Relaxed structures: Ra2YOsO6

One point defect at a time was put into Ra2YOsO6: Y-on-Os antisite; Ra vacancy; Y-on-Ra antisite. The perfect cell has 40 atoms. Its lattice was held, and the atoms relaxed.

Ra2YOsO6 (I4/mmm), spin-polarized, not the ground state, relaxed in r2SCAN:
{"group": "I4/mmm", "cell": {"a": 5.983, "c": 8.46}, "sites": [["O", "4e", 0, 0, 0.2659], ["O", "8h", 0.2341, 0.2341, 0.5], ["Os", "2b", 0, 0, 0.5], ["Ra", "4d", 0, 0.5, 0.25], ["Y", "2a", 0, 0, 0]]}

Ra2YOsO6 (I4/mmm), spin-polarized, not the ground state, relaxed in PBEsol:
{"group": "I4/mmm", "cell": {"a": 5.937, "c": 8.395}, "sites": [["O", "4e", 0, 0, 0.2655], ["O", "8h", 0.2345, 0.2345, 0.5], ["Os", "2b", 0, 0, 0.5], ["Ra", "4d", 0, 0.5, 0.25], ["Y", "2a", 0, 0, 0]]}

Ra2YOsO6 (I4/mmm), spin-polarized, not the ground state, relaxed in r2SCAN+rVV10:
{"group": "I4/mmm", "cell": {"a": 5.961, "c": 8.43}, "sites": [["O", "4e", 0, 0, 0.2657], ["O", "8h", 0.2343, 0.2343, 0.5], ["Os", "2b", 0, 0, 0.5], ["Ra", "4d", 0, 0.5, 0.25], ["Y", "2a", 0, 0, 0]]}

A neutral Y-on-Os antisite in Ra2YOsO6 (I4/mmm), 40-atom cell, spin-polarized, not the ground state, relaxed in r2SCAN:
{"group": "Pm-3m", "cell": {"a": 8.461}, "sites": [["O", "6e", 0, 0, 0.2669], ["O", "6f", 0.2452, 0.5, 0.5], ["O", "12h", 0, 0.2282, 0.5], ["Os", "3d", 0, 0, 0.5], ["Ra", "8g", 0.2533, 0.2533, 0.2533], ["Y", "1a", 0, 0, 0], ["Y", "1b", 0.5, 0.5, 0.5], ["Y", "3c", 0, 0.5, 0.5]]}

A neutral Y-on-Os antisite in Ra2YOsO6 (I4/mmm), 40-atom cell, spin-polarized, not the ground state, relaxed in PBEsol:
{"group": "Pm-3m", "cell": {"a": 8.396}, "sites": [["O", "6e", 0, 0, 0.2673], ["O", "6f", 0.2459, 0.5, 0.5], ["O", "12h", 0, 0.2297, 0.5], ["Os", "3d", 0, 0, 0.5], ["Ra", "8g", 0.2543, 0.2543, 0.2543], ["Y", "1a", 0, 0, 0], ["Y", "1b", 0.5, 0.5, 0.5], ["Y", "3c", 0, 0.5, 0.5]]}

A neutral Y-on-Os antisite in Ra2YOsO6 (I4/mmm), 40-atom cell, spin-polarized, not the ground state, relaxed in r2SCAN+rVV10:
{"group": "Pm-3m", "cell": {"a": 8.43}, "sites": [["O", "6e", 0, 0, 0.2662], ["O", "6f", 0.2453, 0.5, 0.5], ["O", "12h", 0, 0.2284, 0.5], ["Os", "3d", 0, 0, 0.5], ["Ra", "8g", 0.2528, 0.2528, 0.2528], ["Y", "1a", 0, 0, 0], ["Y", "1b", 0.5, 0.5, 0.5], ["Y", "3c", 0, 0.5, 0.5]]}

A neutral Ra vacancy in Ra2YOsO6 (I4/mmm), 40-atom cell, spin-polarized, not the ground state, relaxed in r2SCAN:
{"group": "P-43m", "cell": {"a": 8.461}, "sites": [["O", "12i", 0.0146, 0.2493, 0.2493], ["O", "12i", 0.2432, 0.2432, 0.4781], ["Os", "4e", 0.2487, 0.2487, 0.2487], ["Ra", "1a", 0, 0, 0], ["Ra", "3c", 0, 0.5, 0.5], ["Ra", "3d", 0, 0, 0.5], ["Y", "4e", 0.2576, 0.2576, 0.7424]]}

A neutral Ra vacancy in Ra2YOsO6 (I4/mmm), 40-atom cell, spin-polarized, not the ground state, relaxed in PBEsol:
{"group": "P-43m", "cell": {"a": 8.396}, "sites": [["O", "12i", 0.0135, 0.2492, 0.2492], ["O", "12i", 0.243, 0.243, 0.4784], ["Os", "4e", 0.2481, 0.2481, 0.2481], ["Ra", "1a", 0, 0, 0], ["Ra", "3c", 0, 0.5, 0.5], ["Ra", "3d", 0, 0, 0.5], ["Y", "4e", 0.2572, 0.2572, 0.7428]]}

A neutral Ra vacancy in Ra2YOsO6 (I4/mmm), 40-atom cell, spin-polarized, not the ground state, relaxed in r2SCAN+rVV10:
{"group": "P-43m", "cell": {"a": 8.43}, "sites": [["O", "12i", 0.0143, 0.2492, 0.2492], ["O", "12i", 0.2431, 0.2431, 0.4787], ["Os", "4e", 0.2486, 0.2486, 0.2486], ["Ra", "1a", 0, 0, 0], ["Ra", "3c", 0, 0.5, 0.5], ["Ra", "3d", 0, 0, 0.5], ["Y", "4e", 0.2574, 0.2574, 0.7426]]}

A neutral Y-on-Ra antisite in Ra2YOsO6 (I4/mmm), 40-atom cell, spin-polarized, not the ground state, relaxed in r2SCAN:
{"group": "P-43m", "cell": {"a": 8.461}, "sites": [["O", "12i", 0.0174, 0.253, 0.253], ["O", "12i", 0.2625, 0.2625, 0.4872], ["Os", "4e", 0.2538, 0.2538, 0.2538], ["Ra", "1a", 0, 0, 0], ["Ra", "3c", 0, 0.5, 0.5], ["Ra", "3d", 0, 0, 0.5], ["Y", "1b", 0.5, 0.5, 0.5], ["Y", "4e", 0.2506, 0.2506, 0.7494]]}

A neutral Y-on-Ra antisite in Ra2YOsO6 (I4/mmm), 40-atom cell, spin-polarized, not the ground state, relaxed in r2SCAN+rVV10:
{"group": "P-43m", "cell": {"a": 8.43}, "sites": [["O", "12i", 0.0172, 0.2528, 0.2528], ["O", "12i", 0.2626, 0.2626, 0.4874], ["Os", "4e", 0.2538, 0.2538, 0.2538], ["Ra", "1a", 0, 0, 0], ["Ra", "3c", 0, 0.5, 0.5], ["Ra", "3d", 0, 0, 0.5], ["Y", "1b", 0.5, 0.5, 0.5], ["Y", "4e", 0.2503, 0.2503, 0.7497]]}
